Relaxed structures from a DFT study of one Sb atom on free-standing pristine monolayer 1H-WS2

They can include metastable forms and reference structures, such as a clean host or a free molecule. Learned potentials proposed many of the starting structures, and made any amorphous part.

A slab (S54SbW27, net moment 1 μB), relaxed in r2SCAN+rVV10:
82
Lattice="14.2655 8.2362 0 -14.2655 8.2362 0 0 0 17" pbc="T T F"
S -6.342 3.661 5.746
S -3.173 3.672 5.732
S 0.004 3.666 5.742
S -7.926 6.406 5.748
S -4.756 6.408 5.747
S 1.587 6.407 5.75
S 4.756 6.405 5.75
S -12.672 9.148 5.738
S 6.337 9.15 5.748
S 9.498 9.146 5.73
S -9.507 9.151 5.75
S -3.169 9.15 5.75
S 1.586 11.894 5.75
S 4.753 11.897 5.749
S -3.172 14.637 5.746
S 0.004 14.637 5.742
S 3.171 3.66 5.75
S 6.342 3.66 5.75
S -11.097 6.406 5.753
S -1.584 6.404 5.75
S 7.927 6.405 5.751
S 0 9.149 5.75
S 12.684 9.147 5.763
S -6.34 9.151 5.751
S 3.17 9.15 5.75
S -4.755 11.895 5.75
S -1.585 11.896 5.752
W 0.028 1.836 7.303
W -7.926 4.576 7.311
W -4.754 4.576 7.308
W -1.588 4.567 7.308
W 1.585 4.578 7.312
W 4.757 4.575 7.313
W -12.685 7.325 7.314
W -9.509 7.322 7.313
W -6.341 7.32 7.313
W -3.171 7.32 7.312
W 0.002 7.32 7.314
W 3.172 7.32 7.314
W 6.34 7.321 7.312
W 9.515 7.328 7.309
W -11.095 10.062 7.311
W -7.924 10.067 7.314
W -4.754 10.065 7.314
W -1.584 10.064 7.314
W 1.585 10.064 7.314
W 4.755 10.067 7.312
W 7.926 10.063 7.307
W 11.067 10.079 7.286
W -6.339 12.81 7.314
W -3.173 12.81 7.314
W 0.005 12.812 7.312
W 3.17 12.81 7.314
W -1.579 15.532 7.311
S -1.588 0.919 8.854
S 1.585 0.917 8.88
S -6.34 3.659 8.872
S -3.174 3.651 8.871
S 0.003 3.659 8.876
S 3.171 3.659 8.875
S 6.341 3.661 8.878
S -11.097 6.407 8.876
S -7.925 6.404 8.876
S -4.755 6.404 8.874
S -1.586 6.399 8.873
S 1.586 6.406 8.877
S 4.757 6.405 8.877
S 7.93 6.41 8.874
S -6.34 9.15 8.877
S -3.169 9.149 8.877
S 0 9.149 8.878
S -9.509 9.151 8.877
S 3.171 9.151 8.877
S 6.342 9.152 8.874
S 9.517 9.158 8.872
S -4.756 11.894 8.878
S -1.584 11.896 8.876
S 1.586 11.895 8.877
S 4.756 11.897 8.876
S -3.17 14.639 8.879
S 0.002 14.639 8.881
Sb 12.702 9.113 11.27

A slab (S54SbW27, net moment 1 μB), relaxed in r2SCAN+rVV10:
82
Lattice="14.2655 8.2362 0 -14.2655 8.2362 0 0 0 17" pbc="T T F"
S -1.585 0.914 5.371
S 1.583 0.914 5.371
S -6.342 3.661 5.371
S -3.171 3.662 5.37
S -0.001 3.659 5.373
S 3.169 3.662 5.37
S 6.34 3.661 5.371
S -11.098 6.406 5.373
S -7.927 6.406 5.372
S -4.757 6.406 5.371
S -1.586 6.405 5.372
S 1.584 6.405 5.372
S 4.755 6.406 5.371
S 7.925 6.406 5.372
S 11.096 6.406 5.373
S -9.51 9.151 5.37
S -6.341 9.151 5.371
S -3.171 9.151 5.371
S -0.001 9.15 5.371
S 3.169 9.151 5.371
S 6.339 9.151 5.371
S 9.508 9.151 5.37
S -4.755 11.897 5.372
S -1.587 11.896 5.37
S 1.585 11.896 5.37
S 4.753 11.897 5.372
S -0.001 14.643 5.371
W -3.173 1.831 6.931
W -0.001 1.829 6.937
W 3.171 1.831 6.931
W -7.927 4.576 6.935
W -4.757 4.576 6.934
W -1.586 4.575 6.935
W 1.584 4.575 6.935
W 4.755 4.576 6.934
W 7.925 4.576 6.935
W -12.682 7.321 6.937
W -9.512 7.322 6.935
W -6.341 7.321 6.935
W -3.171 7.321 6.935
W -0.001 7.32 6.935
W 3.169 7.321 6.935
W 6.339 7.321 6.935
W 9.51 7.322 6.935
W 12.68 7.321 6.937
W -7.926 10.067 6.934
W -4.756 10.066 6.935
W -1.586 10.066 6.934
W 1.584 10.066 6.934
W 4.754 10.066 6.935
W 7.924 10.067 6.934
W -3.17 12.812 6.935
W -0.001 12.81 6.931
W 3.168 12.812 6.935
S -1.589 0.916 8.497
S 1.587 0.916 8.497
S -6.342 3.661 8.498
S -3.172 3.66 8.498
S -0.001 3.66 8.501
S 3.17 3.66 8.498
S 6.34 3.661 8.498
S -11.097 6.406 8.501
S -7.927 6.406 8.498
S -4.757 6.406 8.498
S -1.586 6.405 8.498
S 1.584 6.405 8.498
S 4.754 6.406 8.498
S 7.925 6.406 8.498
S 11.095 6.406 8.501
S -9.511 9.152 8.498
S -6.341 9.151 8.498
S -3.171 9.151 8.498
S -0.001 9.151 8.498
S 3.169 9.151 8.498
S 6.339 9.151 8.498
S 9.509 9.152 8.498
S -4.756 11.897 8.499
S -1.585 11.896 8.498
S 1.583 11.896 8.498
S 4.753 11.897 8.498
S -0.001 14.639 8.497
Sb -0.005 0.007 11.63

A slab (S54SbW27, net moment 1 μB), relaxed in r2SCAN+rVV10:
82
Lattice="14.2655 8.2362 0 -14.2655 8.2362 0 0 0 17" pbc="T T F"
S -1.586 0.915 5.331
S 1.584 0.915 5.331
S -6.342 3.661 5.333
S -3.172 3.661 5.332
S -0.001 3.66 5.331
S 3.17 3.661 5.332
S 6.34 3.661 5.333
S -11.096 6.405 5.332
S -7.926 6.406 5.333
S -4.757 6.406 5.333
S -1.587 6.406 5.332
S 1.584 6.406 5.332
S 4.755 6.406 5.333
S 7.924 6.406 5.333
S 11.094 6.405 5.332
S -9.511 9.151 5.332
S -6.341 9.151 5.333
S -3.171 9.151 5.333
S -0.001 9.151 5.333
S 3.169 9.151 5.333
S 6.339 9.151 5.333
S 9.509 9.152 5.332
S -4.756 11.897 5.333
S -1.586 11.896 5.333
S 1.584 11.896 5.333
S 4.754 11.897 5.333
S -0.001 14.641 5.332
W -3.171 1.831 6.894
W -0.001 1.83 6.896
W 3.169 1.831 6.894
W -7.926 4.576 6.896
W -4.756 4.576 6.896
W -1.587 4.575 6.894
W 1.584 4.575 6.894
W 4.755 4.576 6.896
W 7.924 4.576 6.896
W -12.682 7.321 6.894
W -9.512 7.321 6.896
W -6.341 7.321 6.896
W -3.171 7.321 6.896
W -0.001 7.32 6.896
W 3.169 7.321 6.896
W 6.339 7.321 6.896
W 9.51 7.321 6.896
W 12.68 7.321 6.894
W -7.926 10.067 6.896
W -4.756 10.066 6.896
W -1.586 10.066 6.896
W 1.584 10.066 6.896
W 4.754 10.066 6.896
W 7.924 10.067 6.896
W -3.171 12.812 6.896
W -0.001 12.811 6.896
W 3.169 12.812 6.896
S -1.587 0.915 8.457
S 1.584 0.915 8.458
S -6.341 3.661 8.46
S -3.171 3.66 8.46
S -0.001 3.661 8.457
S 3.169 3.66 8.46
S 6.339 3.661 8.46
S -11.097 6.406 8.459
S -7.927 6.406 8.459
S -4.756 6.406 8.46
S -1.586 6.405 8.459
S 1.584 6.405 8.459
S 4.754 6.406 8.459
S 7.925 6.406 8.459
S 11.095 6.406 8.459
S -9.512 9.152 8.459
S -6.341 9.151 8.46
S -3.171 9.151 8.46
S -0.001 9.151 8.459
S 3.169 9.151 8.46
S 6.339 9.151 8.46
S 9.51 9.151 8.459
S -4.756 11.897 8.46
S -1.586 11.896 8.459
S 1.584 11.896 8.459
S 4.754 11.897 8.46
S -0.001 14.642 8.46
Sb -0.006 1.834 11.669

A slab (S54SbW27, net moment 1 μB), relaxed in r2SCAN+rVV10:
82
Lattice="14.2655 8.2362 0 -14.2655 8.2362 0 0 0 17" pbc="T T F"
S -0.491 14.357 6.617
S 3.167 3.947 6.844
S -7.681 6.261 6.843
S 1.64 1.183 6.923
S -3.135 3.616 6.937
S 6.282 3.648 6.935
S 0 3.741 6.922
S -10.839 6.322 6.923
S -4.68 6.343 6.921
S 10.906 6.326 6.917
S -1.577 6.413 6.925
S 7.844 6.377 6.925
S 1.556 6.515 6.923
S 4.739 6.504 6.921
S -6.381 9.108 6.934
S -3.237 9.096 6.924
S 9.512 9.105 6.928
S -0.041 9.176 6.928
S 3.149 9.205 6.937
S 6.349 9.156 6.926
S -4.86 11.836 6.927
S -1.748 11.773 6.917
S 8.004 11.818 6.923
S 4.822 11.859 6.923
S -9.597 9.102 6.998
S 12.693 9.113 6.964
S 1.558 11.924 6.962
W -0.022 1.951 8.501
W 3.169 2.311 8.5
W -4.704 4.523 8.499
W 7.848 4.549 8.499
W -1.573 4.596 8.499
W 1.574 4.718 8.499
W 4.739 4.7 8.499
W -9.096 7.08 8.5
W -6.242 7.246 8.499
W 12.449 7.202 8.5
W -3.159 7.285 8.498
W 9.404 7.279 8.499
W -0.026 7.368 8.499
W 3.15 7.393 8.499
W 6.314 7.35 8.499
W -11.346 8.093 8.502
W -7.957 10.049 8.499
W -4.818 10.013 8.499
W -1.675 9.996 8.499
W 7.953 10.021 8.499
W 11.098 10.017 8.499
W 1.543 10.093 8.499
W 4.777 10.068 8.499
W -3.302 12.736 8.499
W -0.215 12.67 8.499
W 3.257 12.734 8.5
W 6.456 12.733 8.499
Sb 0.78 15.096 8.501
S -9.596 9.103 10.002
S 12.692 9.113 10.036
S 1.558 11.924 10.037
S 1.64 1.184 10.079
S -3.135 3.616 10.061
S 6.282 3.648 10.063
S 0 3.743 10.077
S -10.837 6.32 10.079
S -4.68 6.344 10.076
S 10.906 6.326 10.082
S -1.578 6.413 10.072
S 7.844 6.377 10.073
S 1.556 6.516 10.075
S 4.739 6.504 10.076
S -6.381 9.108 10.063
S -3.237 9.096 10.073
S 9.512 9.104 10.07
S -0.041 9.176 10.07
S 3.149 9.204 10.061
S 6.349 9.156 10.072
S -4.86 11.836 10.071
S -1.748 11.773 10.08
S 8.005 11.818 10.075
S 4.823 11.858 10.076
S 3.167 3.949 10.155
S -7.679 6.261 10.155
S -0.492 14.356 10.383

A slab (S54SbW27, net moment 1 μB), relaxed in r2SCAN+rVV10:
82
Lattice="14.2655 8.2362 0 -14.2655 8.2362 0 0 0 17" pbc="T T F"
S -6.341 3.661 5.621
S -3.167 3.655 5.635
S 0.001 3.676 5.631
S 3.173 3.663 5.614
S -11.109 6.412 5.631
S -7.93 6.404 5.614
S -4.756 6.402 5.616
S -1.587 6.395 5.627
S 1.585 6.413 5.611
S 4.755 6.409 5.606
S 7.927 6.408 5.618
S -12.674 9.147 5.638
S -9.508 9.148 5.613
S -6.34 9.145 5.609
S -3.17 9.144 5.612
S 9.499 9.15 5.618
S -0.003 9.151 5.612
S 3.167 9.157 5.609
S 6.334 9.154 5.611
S -7.925 11.895 5.606
S -4.759 11.889 5.61
S -1.586 11.895 5.619
S 1.582 11.9 5.616
S 4.749 11.903 5.614
S -3.182 14.63 5.617
S -0.004 14.649 5.641
S -1.578 0.917 5.742
W 0.061 1.879 7.229
W -4.76 4.582 7.186
W -1.574 4.576 7.202
W 1.597 4.591 7.181
W 4.76 4.58 7.171
W -12.678 7.328 7.207
W -9.509 7.321 7.182
W -6.343 7.319 7.177
W -3.174 7.32 7.181
W 0.001 7.326 7.179
W 3.172 7.327 7.172
W 6.333 7.323 7.174
W 9.51 7.317 7.19
W -11.078 10.071 7.183
W -7.922 10.065 7.172
W -4.757 10.059 7.174
W -1.589 10.061 7.177
W 1.582 10.067 7.176
W 4.75 10.07 7.175
W 7.912 10.063 7.183
W 11.034 10.067 7.208
W -6.344 12.805 7.173
W -3.181 12.8 7.181
W 0.001 12.802 7.186
W 3.166 12.811 7.184
W 6.334 12.813 7.179
W -1.626 15.498 7.214
S 3.187 3.672 8.742
S 6.34 3.659 8.736
S -7.925 6.405 8.744
S -4.761 6.412 8.747
S -1.585 6.417 8.749
S 1.593 6.421 8.741
S 4.754 6.408 8.736
S 7.913 6.399 8.739
S -6.341 9.149 8.738
S -3.173 9.15 8.742
S 6.325 9.149 8.741
S -9.496 9.153 8.744
S -0.002 9.153 8.742
S 3.168 9.154 8.738
S -4.767 11.884 8.74
S -1.59 11.884 8.744
S 1.586 11.889 8.747
S 4.752 11.896 8.744
S 7.915 11.899 8.745
S -3.186 3.677 8.761
S 0.032 3.712 8.779
S -11.087 6.402 8.753
S 9.469 9.137 8.767
S -12.627 9.161 8.777
S -3.209 14.605 8.773
S 0.003 14.614 8.765
Sb -1.54 0.925 9.169
S -1.582 0.912 11.394

A slab (S54SbW27, net moment 1 μB), relaxed in r2SCAN+rVV10:
82
Lattice="14.2655 8.2362 0 -14.2655 8.2362 0 0 0 17" pbc="T T F"
Sb -12.687 9.079 5.731
S 1.577 0.913 8.146
S -0.011 3.645 8.129
S 3.166 3.649 8.126
S -3.177 3.652 8.127
S -7.935 6.401 8.124
S -4.763 6.397 8.123
S -1.593 6.397 8.124
S 1.577 6.391 8.127
S 4.748 6.398 8.123
S 7.919 6.398 8.122
S -9.52 9.147 8.122
S -6.348 9.144 8.124
S -3.178 9.143 8.123
S -0.007 9.142 8.122
S 3.162 9.142 8.121
S 6.333 9.143 8.122
S 9.504 9.145 8.125
S 12.679 9.15 8.125
S -7.933 11.888 8.126
S -4.763 11.89 8.122
S -1.594 11.887 8.121
S 1.578 11.889 8.124
S 4.749 11.887 8.122
S 7.918 11.89 8.123
S -3.174 14.638 8.125
S -0.009 14.631 8.12
S 3.165 14.631 8.118
W -0.037 1.833 9.711
W -4.764 4.568 9.688
W -1.592 4.57 9.691
W 1.576 4.561 9.692
W 4.747 4.57 9.689
W -9.522 7.319 9.687
W -6.347 7.314 9.687
W -3.179 7.313 9.687
W -0.008 7.313 9.687
W 3.164 7.313 9.686
W 6.334 7.313 9.686
W 9.502 7.314 9.687
W 12.677 7.32 9.689
W -11.074 10.065 9.702
W -7.933 10.055 9.69
W -4.762 10.06 9.686
W -1.592 10.058 9.685
W 1.578 10.057 9.686
W 4.747 10.057 9.685
W 7.917 10.06 9.686
W 11.088 10.056 9.691
W -6.346 12.805 9.687
W -3.177 12.803 9.685
W -0.011 12.803 9.686
W 3.167 12.804 9.687
W 6.332 12.803 9.686
W 1.581 15.526 9.686
S -7.934 6.398 11.247
S 1.578 6.397 11.249
S -12.686 9.139 11.237
S -3.177 9.144 11.249
S -0.007 9.143 11.25
S 3.162 9.143 11.25
S 6.332 9.143 11.249
S -4.761 11.89 11.25
S -1.593 11.887 11.249
S 1.578 11.889 11.248
S 4.749 11.887 11.249
S -3.176 14.634 11.248
S -3.179 3.654 11.253
S -0.011 3.664 11.265
S 3.166 3.661 11.26
S -4.764 6.399 11.251
S -1.594 6.401 11.252
S 4.749 6.401 11.25
S 7.918 6.398 11.25
S -9.508 9.14 11.265
S -6.344 9.143 11.251
S 9.499 9.143 11.251
S 12.661 9.139 11.269
S -7.932 11.889 11.251
S 7.916 11.889 11.25
S -0.01 14.63 11.253
S 3.166 14.63 11.256

A slab (S54SbW27, net moment 1 μB), relaxed in r2SCAN+rVV10:
82
Lattice="14.2655 8.2362 0 -14.2655 8.2362 0 0 0 17" pbc="T T F"
S -0.016 4.065 6.284
S 12.358 8.852 6.352
S -3.276 3.671 6.531
S 3.187 3.688 6.545
S -9.292 9.007 6.464
S -7.919 6.348 6.636
S -4.77 6.405 6.593
S 4.74 6.376 6.615
S 7.863 6.369 6.619
S -1.64 6.525 6.559
S 1.586 6.509 6.553
S -6.259 9.116 6.59
S 6.261 9.12 6.624
S 9.336 9.085 6.564
S -3.163 9.182 6.618
S -0.008 9.198 6.63
S 3.144 9.17 6.637
S -7.917 11.885 6.601
S -4.77 11.879 6.63
S 7.862 11.868 6.604
S -3.256 14.558 6.624
S -1.585 11.91 6.666
S 1.58 11.914 6.684
S 4.723 11.886 6.654
S 3.128 14.643 6.745
S 0.045 14.648 6.757
S -12.556 9.118 6.949
Sb -0.685 2.176 7.58
W -10.705 10.049 8.019
W -4.802 4.563 8.139
W -1.656 4.695 8.079
W 1.567 4.698 8.114
W -7.83 10.021 8.139
W 10.9 10.001 8.097
W 4.725 4.535 8.154
W -9.456 7.302 8.206
W -6.322 7.297 8.174
W -3.193 7.346 8.167
W -0.017 7.35 8.159
W 3.15 7.32 8.175
W 6.293 7.291 8.193
W 9.43 7.289 8.178
W 7.846 10.034 8.173
W -4.743 10.053 8.191
W -1.597 10.07 8.207
W 1.571 10.069 8.219
W 4.724 10.051 8.21
W -6.364 12.787 8.188
W -3.217 12.784 8.215
W 6.33 12.773 8.204
W -1.672 15.445 8.199
W -0.015 12.794 8.26
W 3.185 12.784 8.254
W 1.602 15.499 8.434
W 1.306 1.855 9.121
S -3.198 3.635 9.645
S 3.031 3.534 9.738
S 4.71 6.347 9.742
S -4.754 6.374 9.728
S -1.615 6.429 9.716
S 1.571 6.438 9.732
S -9.39 9.134 9.739
S -6.302 9.118 9.748
S 9.418 9.124 9.733
S 12.473 9.093 9.695
S -7.947 11.853 9.722
S 7.923 11.867 9.742
S -0.012 3.865 9.77
S -7.883 6.374 9.76
S 7.871 6.374 9.756
S 11.004 6.374 9.772
S -3.177 9.142 9.762
S -0.018 9.14 9.763
S 3.15 9.125 9.769
S 6.295 9.117 9.763
S -4.793 11.87 9.77
S -1.626 11.872 9.792
S 1.582 11.873 9.812
S 4.77 11.857 9.795
S -0.129 14.586 9.834
S 3.28 14.572 9.843
S -12.761 8.575 10.716
